Relaxed structures: CsCdF3

Shear strain was applied to CsCdF3 between [001] and [110]. The strain is the decrease of the right angle between them, in hundredths of a radian. Indices refer to the conventional cell of the ordered crystal (Pm-3m). Only the atoms relaxed in the strained cells.

CsCdF3 (Pm-3m), +1.2% shear strain between [001] and [110], relaxed in PBE (Quantum ESPRESSO):
{"group": "C2/m", "cell": {"a": 6.447, "b": 6.447, "c": 4.559, "beta": 90.69}, "sites": [["Cd", "2d", 0, 0.5, 0.5], ["Cs", "2a", 0, 0, 0], ["F", "2b", 0, 0.5, 0], ["F", "4f", 0.25, 0.25, 0.5]]}

CsCdF3 (Pm-3m), +1.2% shear strain between [001] and [110], relaxed in PBE+D4 (CP2K):
{"group": "C2/m", "cell": {"a": 6.432, "b": 6.432, "c": 4.548, "beta": 90.69}, "sites": [["Cd", "2d", 0, 0.5, 0.5], ["Cs", "2a", 0, 0, 0], ["F", "2b", 0, 0.5, 0], ["F", "4f", 0.25, 0.25, 0.5]]}

CsCdF3 (Pm-3m), +2.4% shear strain between [001] and [110], relaxed in PBE (Quantum ESPRESSO):
{"group": "C2/m", "cell": {"a": 6.447, "b": 6.447, "c": 4.559, "beta": 91.38}, "sites": [["Cd", "2d", 0, 0.5, 0.5], ["Cs", "2a", 0, 0, 0], ["F", "2b", 0, 0.5, 0], ["F", "4f", 0.25, 0.25, 0.5]]}

CsCdF3 (Pm-3m), +2.4% shear strain between [001] and [110], relaxed in PBE+D4 (CP2K):
{"group": "C2/m", "cell": {"a": 6.433, "b": 6.432, "c": 4.549, "beta": 91.38}, "sites": [["Cd", "2d", 0, 0.5, 0.5], ["Cs", "2a", 0, 0, 0], ["F", "2b", 0, 0.5, 0], ["F", "4f", 0.25, 0.25, 0.5]]}

CsCdF3 (Pm-3m), +3.6% shear strain between [001] and [110], relaxed in PBE (Quantum ESPRESSO):
{"group": "C2/m", "cell": {"a": 6.448, "b": 6.447, "c": 4.559, "beta": 92.06}, "sites": [["Cd", "2d", 0, 0.5, 0.5], ["Cs", "2a", 0, 0, 0], ["F", "2b", 0, 0.5, 0], ["F", "4f", 0.25, 0.25, 0.5]]}

CsCdF3 (Pm-3m), +3.6% shear strain between [001] and [110], relaxed in PBE+D4 (CP2K):
{"group": "C2/m", "cell": {"a": 6.433, "b": 6.432, "c": 4.549, "beta": 92.06}, "sites": [["Cd", "2d", 0, 0.5, 0.5], ["Cs", "2a", 0, 0, 0], ["F", "2b", 0, 0.5, 0], ["F", "4f", 0.25, 0.25, 0.5]]}
